Relaxed structures from a DFT study of BH3 adsorbed on bare Ge(100), with buckled dimers (p(2×2))

They can include metastable forms and reference structures, such as a clean host or a free molecule. Learned potentials proposed many of the starting structures, and made any amorphous part.

A slab (BGe56H19), relaxed in r2SCAN+rVV10 with the first 32 atoms held:
76
Lattice="11.3135 0 0 0 11.3135 0 0 0 27" pbc="T T F"
H 3.683 0.842 5.007
H 9.322 0.855 5
H 4.815 1.974 5.007
H 10.459 1.992 5
H 0.855 3.665 5
H 6.498 3.683 5.007
H 1.992 4.802 5
H 7.63 4.815 5.007
H 3.665 6.511 5
H 9.34 6.498 5.007
H 4.802 7.649 5
H 10.472 7.63 5.007
H 0.842 9.34 5.007
H 6.511 9.322 5
H 1.974 10.472 5.007
H 7.649 10.459 5
Ge 2.828 0 5.938
Ge 8.485 0 5.938
Ge 0 2.828 5.938
Ge 5.657 2.828 5.938
Ge 2.828 5.657 5.938
Ge 8.485 5.657 5.938
Ge 0 8.485 5.938
Ge 5.657 8.485 5.938
Ge 1.414 1.414 7.353
Ge 7.071 1.414 7.353
Ge 4.243 4.243 7.353
Ge 9.899 4.243 7.353
Ge 1.414 7.071 7.353
Ge 7.071 7.071 7.353
Ge 4.243 9.899 7.353
Ge 9.899 9.899 7.353
Ge 11.304 0.017 8.751
Ge 8.527 2.782 8.754
Ge 2.783 2.874 8.768
Ge 0.009 5.648 8.767
Ge 5.639 5.666 8.751
Ge 2.875 8.443 8.754
Ge 8.455 8.515 8.767
Ge 5.664 11.306 8.767
Ge 4.218 1.439 10.095
Ge 7.078 4.216 10.055
Ge 9.886 7.084 10.109
Ge 1.44 9.892 10.055
Ge 9.925 1.398 10.259
Ge 1.391 4.265 10.279
Ge 4.259 7.045 10.26
Ge 7.059 9.912 10.257
Ge 8.485 5.6 11.444
Ge 0.056 8.485 11.445
Ge 5.67 2.829 11.47
Ge 2.828 11.301 11.47
Ge 8.487 0.002 11.711
Ge 11.303 2.828 11.739
Ge 2.828 5.667 11.74
Ge 5.656 8.483 11.71
Ge 7.17 7.011 13.009
Ge 9.96 9.801 13.009
Ge 1.575 1.447 13.065
Ge 7.112 1.561 13.066
Ge 4.21 4.082 13.066
Ge 9.7 4.197 13.058
Ge 1.46 7.269 13.058
Ge 4.096 9.858 13.065
Ge 4.965 0.692 13.832
Ge 6.35 4.894 13.896
Ge 10.719 6.251 13.933
Ge 0.764 10.62 13.896
Ge 8.972 7.999 14.338
Ge 3.277 2.379 14.672
Ge 8.069 3.224 14.716
Ge 2.434 8.902 14.715
H 10.821 6.151 15.637
B 9.883 7.088 16.01
H 9.104 6.383 16.583
H 10.585 7.866 16.587
